Relaxed crystal structures

CaCd3O4 (I4/mmm), relaxed in r2SCAN+rVV10:
{"group": "I4/mmm", "cell": {"a": 4.716, "c": 9.374}, "sites": [["Ca", "2a", 0, 0, 0], ["Cd", "2b", 0, 0, 0.5], ["Cd", "4d", 0, 0.5, 0.25], ["O", "4c", 0, 0.5, 0], ["O", "4e", 0, 0, 0.2518]]}
